Relaxed surfaces of Cu6InO8 (Fm-3m)

Miller indices refer to the conventional cell with roughly a = 9.2 Å. A slab's termination, or an adsorbate's site, needn't be the most stable one. Unless it was free, the lattice is the bulk crystal's, which may come from another functional.

A (111) slab with OH added as an adsorbate (12 Cu, 1 H, 2 In and 17 O atoms, net moment 0.9 μB), relaxed in RPBE with the first 18 atoms held:
32
Lattice="6.6116 0 0 -3.3053 5.7262 0 0 0 23.6274" pbc="T T F"
O 0 2.166 6.075
O -1.43 4.644 6.075
O 1.431 4.644 6.075
In 0 0 6.709
Cu -1.631 2.876 6.738
Cu 1.631 2.876 6.738
Cu 0 5.701 6.738
O 1.915 1.106 7.46
O 4.696 1.106 7.46
O 3.306 3.514 7.46
O 0 0 8.998
Cu 1.653 0.955 9.397
Cu 4.958 0.955 9.397
Cu 3.306 3.818 9.397
O 3.305 1.909 9.796
O 1.419 0.82 11.332
O 5.191 0.82 11.332
O 3.306 4.087 11.332
Cu 0.006 1.908 12.106
In 3.305 1.909 12.137
Cu -1.648 4.769 12.052
Cu 1.657 4.768 12.106
O -1.417 3.009 12.809
O -0.008 5.449 12.809
O 1.45 2.981 12.948
O 3.361 1.877 14.547
Cu -1.593 2.883 14.784
Cu 0.013 5.664 14.784
Cu 1.64 2.871 14.887
O -0.028 3.834 15.292
O 1.957 2.688 16.68
H 1.204 3.122 17.12

A (111) slab with OH added as an adsorbate (12 Cu, 1 H, 2 In and 17 O atoms, net moment 0.2 μB), relaxed in RPBE with the first 18 atoms held:
32
Lattice="6.6116 0 0 -3.3053 5.7262 0 0 0 23.6274" pbc="T T F"
O 0 2.166 6.075
O -1.43 4.644 6.075
O 1.431 4.644 6.075
In 0 0 6.709
Cu -1.631 2.876 6.738
Cu 1.631 2.876 6.738
Cu 0 5.701 6.738
O 1.915 1.106 7.46
O 4.696 1.106 7.46
O 3.306 3.514 7.46
O 0 0 8.998
Cu 1.653 0.955 9.397
Cu 4.958 0.955 9.397
Cu 3.306 3.818 9.397
O 3.305 1.909 9.796
O 1.419 0.82 11.332
O 5.191 0.82 11.332
O 3.306 4.087 11.332
Cu -0.002 1.92 12.061
In 3.311 1.905 12.139
Cu -1.654 4.772 12.104
Cu 1.644 4.768 12.06
O 1.404 3.008 12.787
O -1.408 3.01 12.86
O -0.005 5.44 12.856
O 3.25 1.935 14.444
Cu 1.636 2.873 14.733
Cu -1.451 2.62 14.814
Cu 0.311 5.669 14.811
O 0.117 3.748 15.331
O 4.959 0.949 15.957
H 5.714 0.51 16.38

A (111) slab (12 Cu, 2 In and 16 O atoms, net moment 1.7 μB), relaxed in RPBE with the first 18 atoms held:
30
Lattice="6.6116 0 0 -3.3053 5.7262 0 0 0 23.6274" pbc="T T F"
O 0 2.166 6.075
O -1.43 4.644 6.075
O 1.431 4.644 6.075
In 0 0 6.709
Cu -1.631 2.876 6.738
Cu 1.631 2.876 6.738
Cu 0 5.701 6.738
O 1.915 1.106 7.46
O 4.696 1.106 7.46
O 3.306 3.514 7.46
O 0 0 8.998
Cu 1.653 0.955 9.397
Cu 4.958 0.955 9.397
Cu 3.306 3.818 9.397
O 3.305 1.909 9.796
O 1.419 0.82 11.332
O 5.191 0.82 11.332
O 3.306 4.087 11.332
Cu -0.001 1.914 12.09
In 3.304 1.91 12.128
Cu -1.649 4.77 12.091
Cu 1.648 4.77 12.09
O -1.441 2.986 12.868
O 1.436 2.988 12.865
O 0 5.481 12.868
O 3.3 1.912 14.814
Cu -1.608 2.894 14.872
Cu 1.598 2.895 14.873
Cu -0.004 5.672 14.872
O -0.005 3.821 15.367
